Relaxed point defects in N5Mg3Ga3 (P2/m)

Each is one defect in a periodic cell, named by the atoms that it adds and removes. Nearby atoms may have rearranged, and its site needn't be the most stable one. Unless it was free, the lattice is the bulk crystal's, which may come from another functional.

Ga in place of one N atom (Ga25Mg24N39, charge -3, atomic moments summing to 0.6 μB), loosely relaxed in r2SCAN:
88
Lattice="5.7759 -6.5999 0.0004 5.7759 6.5999 0.0004 -1.9195 0 13.6431" pbc="T T T"
N 5.841 -3.297 0.004
N 2.97 1.646 0.014
N 5.857 -0.002 0.058
Mg 3.91 -3.317 0.936
Mg 6.789 4.966 0.856
Mg 6.778 -4.962 0.959
Mg 3.906 -0.015 0.964
Mg 9.747 0.016 1.032
Mg 3.941 3.337 0.982
Mg 6.879 1.599 1.143
Mg 6.901 -1.553 1.152
N 8.476 0.002 2.603
N 1.227 -1.772 2.841
Ga 0.155 0.02 2.892
N 3.827 -3.426 2.983
N 3.885 0.013 3.008
N 1.236 1.811 3.044
N 3.876 3.464 3.042
N 6.522 -1.769 3.233
N 6.523 1.814 3.243
Ga 5.665 -3.458 3.485
Ga 2.99 -1.702 3.499
Ga 5.755 0.017 3.482
Ga 8.531 1.626 3.535
Ga 3.097 1.738 3.503
Ga 8.544 -1.601 3.573
Ga 5.743 3.579 3.576
Ga -0.431 -0.267 5.074
Mg 1.082 1.57 5.294
Mg 6.508 -1.765 5.419
Mg 6.539 1.713 5.431
N 3.068 -1.713 5.483
N 5.637 -3.502 5.644
N 8.432 -1.744 5.648
N 3.033 1.659 5.573
N 8.476 1.719 5.587
N 5.675 -0.018 5.662
N 5.64 3.412 5.706
Ga 3.823 -0.044 5.932
Ga 3.792 -3.4 5.983
Mg 1.198 -1.749 6.007
Ga 3.784 3.384 5.96
Ga 9.193 0.009 6.061
Ga -0.035 0.018 7.558
Ga 5.838 -3.377 7.671
Ga 5.828 -0.035 7.681
Mg 2.842 1.621 7.843
Ga 5.77 3.249 7.779
N 3.961 -3.339 8.071
N 0.937 -1.703 8.138
Mg 8.576 -1.692 8.08
N 3.949 0 8.072
N 9.654 -0.021 8.129
N 3.907 3.273 8.091
Mg 2.941 -1.67 8.248
N 6.603 -1.696 8.206
N 0.9 1.613 8.2
N 6.631 1.609 8.216
Mg 8.601 1.656 8.163
Ga 3.947 -3.338 10.123
Ga 0.927 -1.668 10.121
Ga 3.919 0.039 10.105
Ga 9.674 -0.036 10.142
Ga 0.96 1.618 10.128
Ga 3.866 3.26 10.104
Ga 6.665 -1.684 10.16
Ga 6.676 1.625 10.176
N 2.88 -4.947 10.509
N 2.925 -1.661 10.513
N 2.859 4.907 10.509
N 0.025 -0.03 10.608
N 2.901 1.627 10.617
N 5.754 3.292 10.644
N 5.784 -3.346 10.705
N 5.767 -0.021 10.708
Mg 2.95 -4.957 12.597
Mg 0.106 0.016 12.62
Mg 2.926 4.945 12.589
Mg 5.834 -3.29 12.738
Mg 3.011 -1.65 12.661
Mg 5.855 -0.003 12.742
Mg 2.992 1.648 12.707
Mg 5.826 3.272 12.68
N -1.819 -0.008 13.336
N 6.833 -1.67 13.604
N 1.065 -1.645 13.571
N 6.827 1.671 13.577
N 3.919 3.294 13.621

Ga in place of one Mg atom (Ga25Mg23N40, charge +1), relaxed in r2SCAN:
88
Lattice="5.7759 -6.5999 0.0004 5.7759 6.5999 0.0004 -1.9195 0 13.6431" pbc="T T T"
N 8.651 -1.659 0.004
N 11.55 0 0
N 8.649 1.658 0.002
N 2.926 -1.596 0.056
N 5.714 -0.001 0.054
N 2.925 1.596 0.056
Ga 3.862 0 0.903
Mg 6.704 -4.964 1.036
Mg 3.877 -3.319 0.98
Mg 6.734 -1.677 1.039
Mg 9.627 0 0.97
Mg 6.732 1.677 1.038
Mg 3.877 3.318 0.981
Mg 6.705 4.963 1.035
N 3.849 -0.001 2.883
N 3.852 -3.303 3.016
N 9.625 0 3.017
N 3.852 3.302 3.017
N 6.734 -4.952 3.129
N 6.734 -1.652 3.131
N 6.734 1.652 3.128
N 6.734 4.951 3.129
Ga 2.911 -1.66 3.52
Ga 8.694 -1.647 3.542
Ga 8.692 1.647 3.541
Ga 2.911 1.659 3.52
Ga 5.727 -3.302 3.579
Ga -0.053 -0.001 3.58
Ga 5.736 0.001 3.554
Ga 5.728 3.301 3.58
N 8.718 -1.651 5.546
N 2.954 -1.64 5.515
N 2.954 1.64 5.516
N 8.718 1.651 5.545
N 5.68 -3.303 5.603
Mg 0.976 -1.648 5.646
Mg 6.742 -1.647 5.638
N -0.098 0 5.604
N 5.665 0 5.576
Mg 0.976 1.648 5.647
Mg 6.742 1.647 5.645
N 5.68 3.302 5.604
Ga 3.821 -3.298 5.925
Ga 9.597 0 5.935
Ga 3.822 3.297 5.925
Ga 3.819 0 5.955
Ga 5.81 -3.301 7.701
Ga 0.034 0 7.704
Ga 5.811 -0.001 7.712
Ga 5.81 3.301 7.702
N 3.955 -3.3 8.033
Mg 2.888 -1.653 8.01
Mg 8.659 -1.65 7.992
N 3.953 0 8.036
N 9.731 -0.001 8.037
Mg 8.66 1.65 7.996
Mg 2.888 1.653 8.012
N 3.955 3.3 8.034
N 0.915 -1.65 8.093
N 6.683 -1.649 8.099
N 0.915 1.65 8.094
N 6.683 1.648 8.097
Ga 3.909 -3.307 10.066
Ga 6.714 -1.652 10.108
Ga 0.941 -1.648 10.098
Ga 3.905 0 10.07
Ga 9.68 -0.001 10.064
Ga 0.941 1.647 10.098
Ga 6.713 1.651 10.107
Ga 3.909 3.307 10.067
N 2.896 -4.952 10.51
N 2.9 -1.652 10.515
N 2.9 1.651 10.516
N 2.896 4.951 10.512
N 5.786 -3.308 10.636
N 0.008 0 10.629
N 5.776 0 10.639
N 5.786 3.307 10.635
Mg 2.897 -4.959 12.616
Mg 2.926 -1.679 12.611
Mg 2.924 1.678 12.612
Mg 2.898 4.959 12.617
Mg 5.776 -3.304 12.682
Mg -0.03 -0.001 12.668
Mg 5.78 -0.001 12.685
Mg 5.776 3.303 12.682
N 3.865 -3.311 13.642
N 3.865 3.311 13.641
